Relaxed structures from a DFT study of SiH2 adsorbed on bare NiSi(010), in the setting Pnma, whose b is the shortest axis

They can include metastable forms and reference structures, such as a clean host or a free molecule. Learned potentials proposed many of the starting structures, and made any amorphous part.

A slab (H2Ni40Si41), relaxed in RPBE with the first 32 atoms held:
83
Lattice="10.3644 0 0 0 11.2968 0 0 0 24.4368" pbc="T T F"
Si 4.257 0.476 5.091
Si 9.44 0.476 5.091
Si 1.666 2.347 5.091
Si 6.848 2.347 5.091
Ni 5.14 3.889 5.091
Ni 10.322 3.889 5.091
Ni 2.549 4.584 5.091
Ni 7.731 4.584 5.091
Si 4.257 6.125 5.091
Si 9.44 6.125 5.091
Si 1.666 7.996 5.091
Si 6.848 7.996 5.091
Ni 5.14 9.537 5.091
Ni 10.322 9.537 5.091
Ni 2.549 10.232 5.091
Ni 7.731 10.232 5.091
Ni 2.633 1.065 6.795
Ni 7.816 1.065 6.795
Ni 0.042 1.759 6.795
Ni 5.224 1.759 6.795
Si 3.516 3.301 6.795
Si 8.699 3.301 6.795
Si 0.924 5.171 6.795
Si 6.107 5.171 6.795
Ni 2.633 6.713 6.795
Ni 7.816 6.713 6.795
Ni 0.042 7.408 6.795
Ni 5.224 7.408 6.795
Si 3.516 8.95 6.795
Si 8.699 8.95 6.795
Si 0.924 10.82 6.795
Si 6.107 10.82 6.795
Si 4.248 5.945 8.336
Si 9.44 5.958 8.345
Si 1.65 8.176 8.338
Si 6.847 8.166 8.325
Ni 5.129 3.782 8.524
Ni 10.305 3.793 8.527
Ni 2.519 4.468 8.521
Ni 7.699 4.47 8.523
Ni 5.09 9.626 8.468
Ni 10.283 9.662 8.541
Ni 7.708 10.335 8.516
Si 4.246 0.58 8.581
Si 9.42 0.585 8.559
Si 1.666 2.237 8.583
Si 6.845 2.227 8.585
Ni 2.52 10.339 8.554
Ni 2.624 6.749 9.798
Ni 7.814 6.738 9.795
Ni 0.026 7.412 9.822
Ni 5.216 7.391 9.767
Si 0.894 5.267 10.075
Si 6.076 5.262 10.08
Si 3.495 8.882 10.096
Si 8.628 8.887 10.083
Si 6.11 10.671 10.292
Ni 0.012 1.741 10.363
Ni 5.245 1.685 10.422
Si 8.672 3.339 10.359
Si 3.609 3.36 10.363
Si 0.92 10.787 10.387
Ni 2.624 1.115 10.466
Ni 7.792 1.077 10.467
Ni 2.528 5.014 11.687
Ni 7.693 5.048 11.734
Ni 5.106 9.056 11.735
Si 1.639 2.818 11.78
Ni 10.245 4.216 11.764
Ni 5.072 4.324 11.833
Si 9.582 6.468 11.791
Si 4.318 6.579 11.784
Si 6.935 7.613 11.758
Si 1.747 7.658 11.782
Ni 10.213 9.13 11.761
Ni 2.49 9.906 11.812
Si 4.26 0.052 11.941
Ni 7.695 9.968 11.915
Si 9.465 0.156 11.986
Si 6.81 2.851 12.003
Si 6.52 0.6 12.694
H 9.038 9.6 12.862
H 9.795 0.714 13.337
